Relaxed point defects in ScNb2O6 (P21/c)

Each is one defect in a periodic cell, named by the atoms that it adds and removes. Nearby atoms may have rearranged, and its site needn't be the most stable one. Unless it was free, the lattice is the bulk crystal's, which may come from another functional.

Nb in place of one O atom (Nb17O47Sc8, charge +8, atomic moments summing to 0.9 μB), loosely relaxed in r2SCAN:
72
Lattice="0 9.6789 0 -4.8291 0 -9.1798 -9.6647 4.8395 0.0034" pbc="T T T"
O -13.576 5.78 -9.167
Sc -12.139 7.37 -9.167
Sc -7.403 7.795 -9.176
O -10.636 8.812 -9.166
O -8.647 10.359 -9.171
O -13.512 10.64 -9.173
O -8.044 3.41 -7.781
Nb -4.878 4.822 -7.77
O -6.55 6.269 -7.798
Nb -9.86 4.878 -7.611
O -11.092 6.349 -7.626
Nb -4.773 9.64 -7.582
Nb -9.736 9.705 -7.556
O -11.135 11.14 -7.574
O -12.985 13.105 -7.586
O -13.034 8.255 -7.504
O -6.258 1.325 -7.4
O -8.292 8.274 -7.428
O -3.82 0.95 -6.186
Nb -7.278 2.535 -6.164
O -10.547 3.763 -6.19
O -5.861 3.894 -6.191
O -8.696 5.765 -6.197
O -3.938 5.892 -6.195
O -5.724 8.572 -6.227
O -8.781 10.749 -6.208
Nb -7.226 7.149 -6.132
Nb -12.116 7.305 -6.084
O -10.642 8.716 -6.139
Nb -12.185 12.013 -6.113
O -3.35 3.332 -4.599
O -8.129 3.368 -4.576
Sc -9.713 4.826 -4.596
Sc -4.848 4.823 -4.626
O -11.177 6.344 -4.573
O -6.351 6.334 -4.579
O -8.167 8.171 -4.624
O -3.273 8.21 -4.555
Sc -4.807 9.693 -4.568
O -11.22 11.133 -4.575
O -6.366 11.157 -4.636
Sc -9.644 9.702 -4.533
Nb -7.3 7.357 -3.069
Nb -7.275 11.984 -3.115
Nb -2.385 2.475 -3.005
O -5.713 3.757 -2.987
O -8.668 5.81 -3.022
O -3.876 5.786 -2.98
Nb -2.348 7.263 -3.05
O -10.681 8.732 -3.007
O -5.821 8.72 -3.023
O -8.736 10.738 -2.966
O -3.942 10.728 -2.954
O -10.548 13.421 -2.919
O -1.41 1.313 -1.778
O -8.205 8.271 -1.656
O -3.491 8.256 -1.73
Nb -9.466 4.83 -1.552
Nb -4.987 4.924 -1.634
O -6.3 6.341 -1.566
Nb -4.906 9.715 -1.555
O -6.294 11.128 -1.586
O -8.133 13.111 -1.6
O -3.194 3.397 -1.407
O -1.717 6.277 -1.389
Nb -9.738 9.691 -1.413
Sc -2.21 1.924 -0.005
O -0.752 3.446 -0.012
O -5.749 3.989 -0.01
Nb -2.409 4.818 -0.01
O -0.928 8.906 -0.008
Sc -7.215 12.107 -0.003

O in place of one Sc atom (Nb16O49Sc7, charge +3), loosely relaxed in r2SCAN:
72
Lattice="0 9.6789 0 -4.8291 0 -9.1798 -9.6647 4.8395 0.0034" pbc="T T T"
O -9.086 5.931 -9.093
O -13.462 10.514 -9.138
Nb -9.793 4.67 -7.806
Nb -9.735 9.497 -7.657
Nb -4.995 9.586 -7.741
O -6.337 1.384 -7.63
O -8.286 3.358 -7.64
O -11.235 6.212 -7.561
O -6.308 6.238 -7.649
O -13.072 8.181 -7.599
O -8.247 8.205 -7.637
O -11.085 11.139 -7.577
O -13.061 13.08 -7.621
Nb -4.859 4.699 -7.488
O -5.929 3.732 -6.329
O -8.745 5.766 -6.261
O -3.873 5.861 -6.324
O -3.955 0.948 -6.207
O -10.692 3.864 -6.218
Nb -7.295 7.036 -6.153
O -5.814 8.636 -6.233
O -10.672 8.676 -6.212
O -8.734 10.603 -6.24
Nb -12.191 12.058 -6.159
Nb -7.344 2.33 -6.105
Nb -12.197 7.101 -6.118
Sc -9.729 4.809 -4.679
O -6.355 11.148 -4.655
O -8.199 3.293 -4.619
O -3.302 3.317 -4.613
O -11.172 6.327 -4.611
O -6.518 6.305 -4.618
O -8.222 8.167 -4.647
O -3.288 8.191 -4.62
Sc -4.852 9.587 -4.635
Sc -9.655 9.669 -4.592
O -11.188 11.144 -4.582
O -4.252 6.137 -3.381
Nb -2.421 2.611 -3.093
Nb -7.257 7.385 -3.1
O -8.584 10.523 -3.061
O -3.892 10.633 -3.067
O -5.744 3.818 -2.982
O -8.746 5.785 -3.019
Nb -2.476 7.049 -3.036
O -5.824 8.708 -3.013
O -10.663 8.775 -2.965
Nb -7.087 12.238 -3.039
O -10.696 13.602 -3.049
Nb -4.707 5.12 -1.842
Nb -9.739 4.866 -1.673
O -2.794 5.639 -1.655
O -6.337 6.29 -1.661
O -8.214 13.041 -1.654
O -1.468 1.454 -1.627
O -3.474 3.297 -1.636
O -0.901 6.709 -1.634
O -8.249 8.175 -1.62
O -3.368 8.274 -1.638
Nb -4.688 9.755 -1.57
O -6.279 11.103 -1.638
Nb -9.566 9.909 -1.5
O -5.791 3.897 -0.12
Sc -2.47 7.086 -0.093
O -5.776 8.745 -0.051
Sc -2.373 2.484 -0.036
O -0.915 4 -0.036
O -8.805 5.696 -0.021
Sc -7.293 7.182 -0.035
O -1.017 8.746 -0.031
O -3.927 10.595 -0.028
Sc -7.222 12.07 -0.014

O in place of one Sc atom (Nb16O49Sc7, charge -1), loosely relaxed in r2SCAN:
72
Lattice="0 9.6789 0 -4.8291 0 -9.1798 -9.6647 4.8395 0.0034" pbc="T T T"
O -6.038 8.647 -9.173
Sc -7.251 2.414 -9.148
O -9.129 5.942 -9.144
O -13.469 10.54 -9.144
Nb -4.928 9.67 -7.873
O -8.261 3.435 -7.652
Nb -9.72 4.726 -7.736
O -6.362 6.158 -7.662
Nb -9.615 9.566 -7.683
O -13.061 13.084 -7.66
O -6.265 1.395 -7.643
O -13.064 8.215 -7.606
O -8.278 8.159 -7.629
O -11.083 11.156 -7.603
Nb -4.856 4.725 -7.531
O -11.191 6.291 -7.512
O -3.889 5.879 -6.369
O -5.868 3.75 -6.277
O -5.836 8.531 -6.262
O -3.894 0.97 -6.168
O -10.733 3.891 -6.225
O -8.753 5.776 -6.223
O -10.66 8.739 -6.234
O -8.701 10.62 -6.233
Nb -12.157 12.075 -6.222
Nb -7.213 7.103 -6.135
Nb -12.216 7.171 -6.08
Nb -7.257 2.403 -5.972
O -3.294 8.146 -4.655
Sc -4.86 9.501 -4.715
O -8.414 3.312 -4.605
O -3.272 3.343 -4.559
Sc -9.804 4.809 -4.571
O -6.508 6.3 -4.606
O -11.16 6.371 -4.6
O -8.231 8.169 -4.646
Sc -9.684 9.671 -4.63
O -6.312 10.934 -4.637
O -11.198 11.126 -4.616
O -4.272 6.121 -3.393
Nb -7.108 12.206 -3.254
Nb -7.463 7.204 -3.077
O -8.585 10.546 -3.08
O -3.855 10.601 -3.078
O -10.836 13.58 -3.061
Nb -2.392 2.526 -3.016
O -5.779 3.805 -2.968
O -8.786 5.834 -3.031
Nb -2.43 7.129 -3.039
O -5.802 8.672 -3.019
O -10.624 8.756 -2.956
Nb -4.694 5.115 -1.889
O -2.765 5.636 -1.702
O -6.338 6.291 -1.68
Nb -4.838 9.705 -1.679
O -1.467 1.463 -1.604
O -3.474 3.3 -1.627
O -0.868 6.706 -1.631
O -8.18 8.247 -1.6
O -3.42 8.215 -1.634
O -6.244 11.078 -1.61
O -8.26 13.102 -1.612
Nb -9.564 9.894 -1.517
Nb -9.717 4.695 -1.401
O -0.903 3.982 -0.061
O -8.701 5.878 -0.064
Sc -2.512 7.047 -0.11
Sc -7.173 12.118 -0.115
O -5.795 3.926 -0.044
Sc -7.166 7.222 -0.003
O -5.754 8.769 -0.031
O -3.906 10.578 -0.028

O in place of one Sc atom (Nb16O49Sc7, charge -3), loosely relaxed in r2SCAN:
72
Lattice="0 9.6789 0 -4.8291 0 -9.1798 -9.6647 4.8395 0.0034" pbc="T T T"
O -10.589 4.002 -9.176
O -13.421 5.908 -9.161
O -5.857 8.589 -9.175
Sc -7.287 2.333 -9.147
O -5.825 3.708 -9.146
Sc -7.317 7.199 -9.15
O -13.395 10.685 -9.082
Nb -4.873 9.691 -7.82
Nb -4.922 4.872 -7.724
O -6.3 1.319 -7.639
O -8.286 3.372 -7.617
Nb -9.637 4.739 -7.623
O -6.32 6.186 -7.603
O -11.059 6.367 -7.578
O -13.016 8.239 -7.626
O -8.256 8.231 -7.599
Nb -9.575 9.626 -7.603
O -11.026 11.218 -7.614
O -12.997 13.129 -7.613
O -5.848 3.698 -6.302
O -3.769 5.843 -6.297
O -10.65 3.962 -6.181
O -8.686 5.83 -6.192
Nb -12.196 7.213 -6.198
O -5.803 8.638 -6.246
O -10.654 8.775 -6.199
O -8.72 10.66 -6.178
Nb -12.163 11.975 -6.211
O -3.837 0.972 -6.147
Nb -7.167 2.444 -5.966
Nb -7.227 7.202 -5.916
Sc -4.84 9.522 -4.702
O -3.22 3.326 -4.62
O -8.267 3.506 -4.623
O -11.136 6.372 -4.607
O -5.984 6.574 -4.565
O -3.272 8.183 -4.6
O -8.158 8.447 -4.621
O -6.203 11.001 -4.572
O -11.103 11.25 -4.61
Sc -9.721 4.909 -4.531
Sc -9.766 9.686 -4.544
O -5.217 4.411 -3.56
Nb -7.324 7.205 -3.256
Nb -7.422 11.948 -3.283
Nb -2.405 2.528 -3.078
O -8.674 5.862 -2.994
Nb -2.349 7.346 -3.049
O -10.671 8.701 -2.968
O -5.768 8.706 -2.958
O -3.849 10.636 -3.046
O -8.761 10.661 -2.998
O -10.635 13.58 -2.987
O -3.583 5.96 -2.741
O -6.033 3.609 -2.644
Nb -4.848 4.933 -1.68
O -1.463 1.414 -1.609
O -3.425 3.329 -1.597
O -6.241 6.272 -1.629
O -8.232 8.321 -1.596
O -3.324 8.316 -1.567
Nb -4.856 9.752 -1.63
O -6.294 11.043 -1.57
O -8.324 13.091 -1.566
O -1.323 6.318 -1.54
Nb -9.641 4.836 -1.347
Nb -9.655 9.68 -1.279
Sc -7.167 7.345 -0.099
Sc -7.2 12.165 -0.103
O -3.92 5.735 -0.02
O -5.7 8.779 0
O -3.943 10.606 -0.002

O in place of one Sc atom (Nb16O49Sc7, charge -5), loosely relaxed in r2SCAN:
72
Lattice="0 9.6789 0 -4.8291 0 -9.1798 -9.6647 4.8395 0.0034" pbc="T T T"
O -5.819 3.775 -9.17
O -13.488 5.964 -9.172
O -5.949 8.67 -9.16
Sc -7.288 2.383 -9.112
O -10.687 4.078 -9.071
O -8.8 5.776 -9.13
O -10.443 8.675 -9.149
O -13.33 10.722 -9.075
Nb -4.861 9.68 -7.845
Nb -9.62 4.797 -7.653
Nb -4.873 4.935 -7.745
O -10.986 11.23 -7.657
O -12.994 13.172 -7.663
O -6.299 1.329 -7.614
O -8.272 3.38 -7.578
O -6.287 6.231 -7.634
O -13.016 8.272 -7.641
O -8.191 8.265 -7.619
Nb -9.554 9.612 -7.584
O -11.128 6.376 -7.543
O -5.789 3.711 -6.307
O -3.751 5.946 -6.341
Nb -12.092 12.065 -6.295
O -8.788 5.92 -6.247
Nb -12.235 7.262 -6.183
O -5.711 8.547 -6.215
O -10.678 8.807 -6.22
O -8.688 10.622 -6.16
O -3.868 1.007 -6.149
O -10.663 3.973 -6.149
Nb -7.115 2.503 -5.955
Nb -7.181 7.287 -5.95
Sc -4.789 9.566 -4.675
O -3.224 3.324 -4.596
O -8.354 3.416 -4.61
Sc -9.618 5.009 -4.553
O -6.787 5.924 -4.63
O -11.159 6.375 -4.591
O -8.401 8.209 -4.625
O -3.28 8.167 -4.611
O -6.306 10.874 -4.602
O -11.113 11.237 -4.645
Sc -9.754 9.701 -4.533
O -4.961 4.8 -3.641
Nb -7.234 7.265 -3.258
Nb -7.329 11.998 -3.274
Nb -2.27 7.365 -3.116
O -8.708 10.649 -3.066
Nb -2.359 2.515 -3.044
O -5.652 8.536 -3.043
O -3.909 10.667 -3.047
O -10.643 13.657 -3.023
O -8.778 5.944 -2.924
O -10.673 8.733 -2.943
O -3.368 6.069 -2.429
O -6.096 3.237 -2.159
Nb -4.9 4.839 -1.899
O -6.257 6.291 -1.653
O -1.534 1.429 -1.572
O -3.395 3.35 -1.585
O -8.163 8.333 -1.592
O -3.248 8.409 -1.581
Nb -4.81 9.685 -1.595
O -6.42 10.672 -1.585
O -1.133 6.408 -1.524
O -8.454 13.045 -1.548
Nb -9.637 4.838 -1.371
Nb -9.579 9.717 -1.294
Sc -7.061 12.174 -0.276
Sc -2.502 7.148 -0.083
Sc -7.135 7.291 -0.095
O -3.986 10.652 -0.019

O in place of one Nb atom (Nb15O49Sc8, charge +1), loosely relaxed in r2SCAN:
72
Lattice="0 9.6789 0 -4.8291 0 -9.1798 -9.6647 4.8395 0.0034" pbc="T T T"
O -8.736 5.743 -9.147
O -13.586 10.508 -9.109
O -5.905 2.494 -7.797
Nb -5.106 4.394 -7.683
O -6.386 6.015 -7.659
Nb -9.7 9.702 -7.679
O -12.933 12.997 -7.651
O -8.303 3.27 -7.581
O -11.064 6.294 -7.618
O -13.024 8.232 -7.584
O -11.135 11.082 -7.569
Nb -9.662 4.633 -7.527
O -8.132 8.198 -7.55
O -6.369 10.155 -6.475
O -3.951 5.665 -6.27
Nb -7.027 2.133 -6.176
O -8.699 5.69 -6.189
Nb -12.092 7.099 -6.173
Nb -7.117 7.184 -6.213
O -10.546 8.702 -6.24
O -8.797 10.721 -6.221
Nb -12.434 12.026 -6.206
O -10.675 3.861 -6.131
O -3.687 0.993 -5.999
O -5.478 7.931 -6.043
O -5.851 3.899 -5.938
Sc -5.038 9.61 -4.966
Sc -9.696 9.71 -4.655
O -8.161 3.281 -4.585
O -3.23 3.385 -4.586
Sc -4.74 4.838 -4.55
O -11.041 6.394 -4.571
O -8.105 8.178 -4.644
O -3.327 8.195 -4.599
O -11.237 11.139 -4.604
Sc -9.612 4.82 -4.534
O -6.439 6.159 -4.473
O -6.146 11.33 -4.377
Nb -2.282 2.509 -3.077
Nb -7.357 7.179 -3.128
Nb -2.26 7.365 -3.109
O -5.79 8.713 -3.09
O -8.677 10.699 -3.09
Nb -7.229 12.276 -3.07
O -8.714 5.839 -2.957
O -3.834 5.829 -2.961
O -10.548 8.728 -3.013
O -3.791 10.658 -3.004
O -10.619 13.579 -2.999
O -5.804 3.945 -2.916
Nb -4.818 9.693 -1.752
O -3.375 3.426 -1.682
O -1.373 6.356 -1.662
O -1.428 1.481 -1.605
O -6.224 6.358 -1.617
O -3.411 8.18 -1.644
O -8.159 8.304 -1.618
O -6.295 11.092 -1.621
Nb -4.778 4.994 -1.499
Nb -9.476 9.821 -1.539
O -8.236 13.064 -1.544
Nb -9.655 4.875 -1.189
O -1.055 4.079 -0.311
Sc -2.498 2.456 -0.076
O -8.629 5.883 -0.098
O -1.016 8.722 -0.065
O -5.695 8.784 -0.05
O -5.717 3.902 -0.027
Sc -7.181 7.304 -0.013
Sc -2.408 7.269 -0.039
O -3.865 10.574 -0.03
Sc -7.187 12.065 0.003

O in place of one Nb atom (Nb15O49Sc8, charge +3), loosely relaxed in r2SCAN:
72
Lattice="0 9.6789 0 -4.8291 0 -9.1798 -9.6647 4.8395 0.0034" pbc="T T T"
Sc -7.283 2.398 -9.155
O -10.534 3.958 -9.175
Sc -12.002 12.14 -9.166
O -8.717 5.785 -9.131
Sc -12.052 7.264 -9.15
O -5.28 8.179 -9.128
O -6.32 9.236 -9.104
O -13.576 10.625 -9.144
Nb -9.78 9.647 -7.682
O -6.28 1.663 -7.56
O -8.245 3.41 -7.556
Nb -4.995 4.771 -7.62
O -11.09 6.325 -7.554
O -8.289 8.176 -7.563
O -13.057 8.268 -7.574
O -11.073 11.131 -7.56
O -12.855 13.076 -7.58
Nb -9.688 4.804 -7.485
O -6.358 6.214 -7.545
Nb -7.241 2.27 -6.157
O -3.905 5.823 -6.219
O -10.604 8.756 -6.184
O -8.669 10.615 -6.19
Nb -12.251 12.139 -6.168
O -10.619 3.88 -6.091
O -5.776 3.896 -6.115
O -8.731 5.765 -6.131
Nb -12.212 7.195 -6.138
Nb -7.23 7.389 -6.132
O -5.891 8.602 -6.081
O -3.783 1.056 -6.024
Sc -4.86 9.657 -4.742
O -3.25 3.425 -4.554
Sc -4.762 4.871 -4.553
O -3.346 8.164 -4.571
Sc -9.675 9.694 -4.606
O -11.152 11.176 -4.56
O -6.326 11.186 -4.571
O -8.135 3.376 -4.529
Sc -9.621 4.847 -4.467
O -6.364 6.295 -4.541
O -11.096 6.402 -4.543
O -8.215 8.129 -4.532
Nb -2.253 7.29 -3.051
Nb -2.269 2.483 -3.047
O -5.736 3.897 -2.972
O -3.857 5.831 -2.966
Nb -7.273 7.127 -3.049
O -5.804 8.723 -2.999
O -8.686 10.69 -2.988
O -3.83 10.669 -3.015
Nb -7.16 12.259 -3.037
O -8.69 5.815 -2.884
O -10.583 8.754 -2.947
O -10.631 13.551 -2.926
Nb -4.777 9.692 -1.675
O -1.417 1.523 -1.606
O -3.367 3.424 -1.598
O -1.467 6.247 -1.605
O -6.233 6.314 -1.586
O -3.419 8.188 -1.629
O -8.176 8.283 -1.584
O -6.264 11.131 -1.617
O -8.14 13.105 -1.606
Nb -4.688 4.916 -1.46
Nb -9.476 9.755 -1.525
Nb -9.659 4.852 -1.199
O -8.659 5.847 -0.1
O -0.915 3.953 -0.017
Sc -2.407 7.303 -0.004
O -5.759 8.78 -0.026
O -3.914 10.579 -0.014

O in place of one Nb atom (Nb15O49Sc8, charge -1), loosely relaxed in r2SCAN:
72
Lattice="0 9.6789 0 -4.8291 0 -9.1798 -9.6647 4.8395 0.0034" pbc="T T T"
O -10.546 3.956 -9.17
O -8.701 5.714 -9.163
O -10.629 8.774 -9.168
O -13.038 5.365 -9.126
Sc -7.27 7.255 -9.057
O -13.466 10.756 -9.143
Sc -11.951 12.118 -9.137
Nb -4.869 4.841 -7.798
O -6.496 1.377 -7.593
O -8.261 3.362 -7.566
Nb -9.616 4.798 -7.563
O -6.257 6.198 -7.597
O -11.037 6.348 -7.588
O -8.273 8.231 -7.561
O -13.014 8.262 -7.581
Nb -9.69 9.584 -7.562
O -12.955 12.969 -7.579
O -11.054 11.155 -7.529
Nb -7.118 2.309 -6.186
O -5.787 3.74 -6.175
O -8.699 5.753 -6.152
Nb -12.174 7.118 -6.18
O -10.68 8.767 -6.151
Nb -12.245 12.096 -6.169
O -3.804 1.012 -6.089
O -10.63 3.908 -6.148
O -3.826 5.779 -6.129
O -8.752 10.639 -6.146
O -5.86 8.56 -6.003
Nb -7.171 7.296 -5.925
Sc -4.831 9.645 -4.723
O -8.164 3.341 -4.555
O -3.306 3.307 -4.587
Sc -4.804 4.733 -4.646
O -11.122 6.353 -4.58
O -8.406 8.211 -4.584
O -6.348 11.146 -4.568
Sc -9.657 4.858 -4.511
O -6.291 6.078 -4.541
O -3.31 8.188 -4.537
Sc -9.72 9.739 -4.523
O -11.169 11.209 -4.502
Nb -7.297 7.23 -3.23
Nb -2.344 2.511 -3.034
O -5.766 3.839 -2.951
O -8.685 5.826 -2.95
O -3.812 5.765 -2.987
Nb -2.281 7.294 -2.987
O -10.689 8.719 -2.962
O -5.827 8.674 -3.014
O -3.903 10.6 -3.016
O -8.71 10.717 -2.993
Nb -7.379 12.1 -3.036
O -10.6 13.542 -2.941
O -1.551 1.378 -1.656
O -3.423 3.324 -1.613
Nb -4.87 4.93 -1.585
O -6.189 6.326 -1.583
O -3.437 8.178 -1.58
O -8.207 8.355 -1.614
Nb -4.838 9.68 -1.621
O -6.275 11.107 -1.629
O -8.185 13.068 -1.586
O -1.452 6.267 -1.543
Nb -9.665 4.866 -1.26
Nb -9.615 9.639 -1.32
O -0.998 8.675 -0.176
Sc -7.253 7.296 -0.072
Sc -2.519 2.315 0.002
O -1.073 3.766 -0.002
O -9.256 6.412 -0.032
O -3.998 10.551 -0.033

O in place of one Nb atom (Nb15O49Sc8, charge -3), loosely relaxed in r2SCAN:
72
Lattice="0 9.6789 0 -4.8291 0 -9.1798 -9.6647 4.8395 0.0034" pbc="T T T"
O -10.659 4.052 -9.17
Sc -7.15 7.179 -9.164
Sc -12.529 12.659 -9.15
O -13.454 5.547 -9.069
Sc -12.04 7.169 -9.087
O -5.651 8.685 -9.104
O -8.689 10.623 -9.135
O -13.747 10.942 -9.131
O -10.66 8.609 -8.984
Nb -9.674 9.715 -7.919
Nb -4.765 4.735 -7.833
O -6.256 1.458 -7.682
O -8.283 3.356 -7.653
Nb -9.716 4.788 -7.595
O -13.098 8.208 -7.609
O -8.216 8.209 -7.576
O -11.088 6.213 -7.515
O -6.263 6.307 -7.496
O -11.096 11.137 -7.521
Nb -4.867 9.848 -7.448
O -13.079 13.145 -7.259
O -5.901 3.837 -6.302
O -8.663 5.781 -6.26
O -8.669 10.639 -6.203
O -3.836 1.042 -6.136
O -10.547 3.817 -6.133
O -3.871 5.778 -6.138
Nb -7.251 7.285 -6.13
O -5.816 8.715 -6.128
O -10.641 8.782 -6.131
Nb -12.093 11.905 -6.098
Nb -7.368 2.448 -6.038
Nb -11.917 7.377 -5.947
O -6.214 11.191 -4.878
Sc -5.002 4.741 -4.702
O -6.57 6.111 -4.654
O -10.762 6.362 -4.69
O -3.449 3.465 -4.588
Sc -9.521 4.802 -4.553
O -3.274 8.144 -4.568
O -8.161 8.159 -4.58
O -8.108 3.28 -4.524
Sc -9.602 9.728 -4.538
O -11.132 11.163 -4.537
Sc -4.776 9.707 -4.299
O -3.275 0.889 -3.298
Nb -2.303 2.43 -3.252
O -5.652 8.116 -3.325
O -5.784 3.814 -2.969
O -3.955 5.822 -3.027
Nb -7.16 7.213 -2.996
Nb -2.533 7.325 -2.956
O -10.514 8.723 -2.991
O -8.564 10.612 -2.979
O -10.679 13.581 -3.009
O -8.728 5.788 -2.925
Nb -6.911 11.728 -2.797
O -5.663 10.39 -2.704
O -8.329 13.162 -1.762
O -3.425 3.395 -1.651
Nb -4.753 4.771 -1.566
O -1.425 6.272 -1.645
O -1.293 1.508 -1.487
Nb -9.761 4.817 -1.534
O -6.324 6.193 -1.536
O -3.281 8.127 -1.495
O -8.144 8.218 -1.539
Nb -9.57 9.654 -1.39
O -6.578 11.504 -0.98
Sc -2.486 2.399 -0.081
O -1.191 4.013 -0.043
O -3.87 5.714 -0.016

O in place of one Nb atom (Nb15O49Sc8, charge -5), loosely relaxed in r2SCAN:
72
Lattice="0 9.6789 0 -4.8291 0 -9.1798 -9.6647 4.8395 0.0034" pbc="T T T"
Sc -7.316 2.303 -9.083
O -5.915 3.757 -9.146
O -10.603 3.977 -9.147
O -8.761 5.71 -9.141
O -13.397 5.878 -9.094
Sc -7.29 7.157 -9.098
O -5.823 8.564 -9.113
O -10.725 8.832 -9.038
O -8.779 10.704 -8.922
Nb -4.856 4.826 -7.812
Nb -9.639 9.572 -7.76
Nb -4.853 9.71 -7.737
Nb -9.595 4.78 -7.552
O -6.24 6.196 -7.567
O -11.082 6.362 -7.617
O -13.092 8.239 -7.604
O -8.264 8.194 -7.566
O -11.084 11.223 -7.563
O -13.027 13.07 -7.602
O -6.264 1.343 -7.539
O -8.289 3.391 -7.547
O -5.847 3.736 -6.195
O -8.715 5.825 -6.189
O -3.819 5.776 -6.167
Nb -12.062 7.178 -6.188
O -10.82 8.866 -6.186
Nb -12.138 12.023 -6.171
O -3.781 0.967 -6.112
O -10.723 3.98 -6.134
O -5.774 8.649 -6.106
O -8.728 10.668 -6.073
Nb -7.338 2.359 -5.899
Nb -7.14 7.352 -5.939
Sc -4.85 4.726 -4.706
O -10.939 6.655 -4.713
O -8.278 3.575 -4.594
O -6.332 6.077 -4.61
O -3.444 8.023 -4.581
O -8.405 8.245 -4.648
O -6.225 11.081 -4.572
O -11.174 11.243 -4.603
O -3.435 3.216 -4.532
Sc -9.903 9.605 -4.521
Sc -9.741 4.985 -4.445
Sc -4.721 9.745 -4.256
O -2.921 0.548 -3.47
Nb -7.249 7.308 -3.253
O -5.889 8.537 -3.167
Nb -7.416 11.995 -3.196
Nb -2.617 2.33 -2.965
O -5.827 3.927 -3.012
O -3.831 5.727 -3.003
Nb -2.448 7.443 -2.97
O -8.756 10.668 -3.042
O -8.733 5.866 -2.929
O -10.8 8.633 -2.934
O -10.589 13.47 -2.949
O -4.674 10.932 -2.439
O -6.05 11.362 -1.82
Nb -4.905 4.886 -1.629
O -1.459 6.238 -1.586
O -6.227 6.289 -1.555
O -8.304 8.316 -1.608
O -1.461 1.394 -1.473
O -3.435 3.372 -1.481
O -3.36 8.067 -1.517
O -8.229 13.117 -1.527
Nb -9.731 9.629 -1.36
Nb -9.636 4.848 -1.301
Sc -7.211 7.387 -0.131
Sc -7.081 12.081 -0.131
O -8.595 10.71 -0.013

O in place of one Nb atom (Nb15O49Sc8, charge -7), loosely relaxed in r2SCAN:
72
Lattice="0 9.6789 0 -4.8291 0 -9.1798 -9.6647 4.8395 0.0034" pbc="T T T"
O -5.897 3.776 -9.158
O -10.604 4.024 -9.133
O -8.697 5.686 -9.122
O -13.437 5.945 -9.15
O -5.832 8.613 -9.11
Sc -7.219 7.134 -9.049
O -10.657 8.794 -9.024
O -8.672 10.647 -8.912
Nb -4.813 4.836 -7.83
Nb -9.615 9.589 -7.756
Nb -4.777 9.703 -7.796
O -6.247 1.406 -7.577
O -8.212 3.382 -7.62
O -11.028 6.339 -7.599
O -13.08 8.339 -7.567
O -11.077 11.197 -7.561
Nb -9.661 4.985 -7.514
O -6.189 6.269 -7.479
O -8.252 8.186 -7.494
O -13.017 13.153 -7.539
O -3.779 1.041 -6.198
Nb -7.31 2.459 -6.184
O -10.502 3.826 -6.192
O -5.88 3.892 -6.233
O -5.771 8.723 -6.158
O -8.602 5.756 -6.133
O -3.862 5.925 -6.112
O -10.71 8.766 -6.115
O -8.663 10.644 -6.055
Nb -12.025 12.003 -6.061
Nb -12.099 7.238 -5.93
Nb -7.126 7.377 -5.888
O -6.063 11.41 -4.75
Sc -4.93 4.805 -4.698
O -3.089 8.432 -4.741
O -3.426 3.505 -4.572
O -10.914 6.229 -4.633
O -8.082 3.209 -4.538
O -6.448 6.121 -4.5
O -8.41 8.1 -4.545
Sc -9.776 9.649 -4.51
O -11.266 11.191 -4.514
Sc -4.863 9.649 -4.446
Sc -9.51 4.77 -4.345
O -4.918 7.96 -3.281
O -6.619 9.613 -3.293
Nb -2.416 2.323 -3.22
O -3.745 10.706 -3.163
Nb -6.952 7.583 -3.138
O -5.82 3.851 -2.984
O -10.703 8.693 -2.962
O -8.863 10.77 -3.005
Nb -7.101 11.577 -3.043
O -10.722 13.487 -2.969
O -3.821 5.719 -2.948
O -8.596 5.833 -2.928
Nb -2.815 7.521 -2.931
O -1.391 1.35 -1.573
O -3.464 3.366 -1.565
Nb -4.896 4.756 -1.594
O -1.538 6.262 -1.555
O -8.225 13.054 -1.601
O -6.17 6.363 -1.536
O -8.217 8.384 -1.547
O -6.202 11.354 -1.457
Nb -9.583 4.792 -1.386
Nb -9.757 9.717 -1.385
O -3.281 8.219 -1.327
Sc -2.464 2.317 -0.144
Sc -7.204 7.38 -0.038
O -8.659 10.804 -0.012
Sc -7.211 12.22 0.003
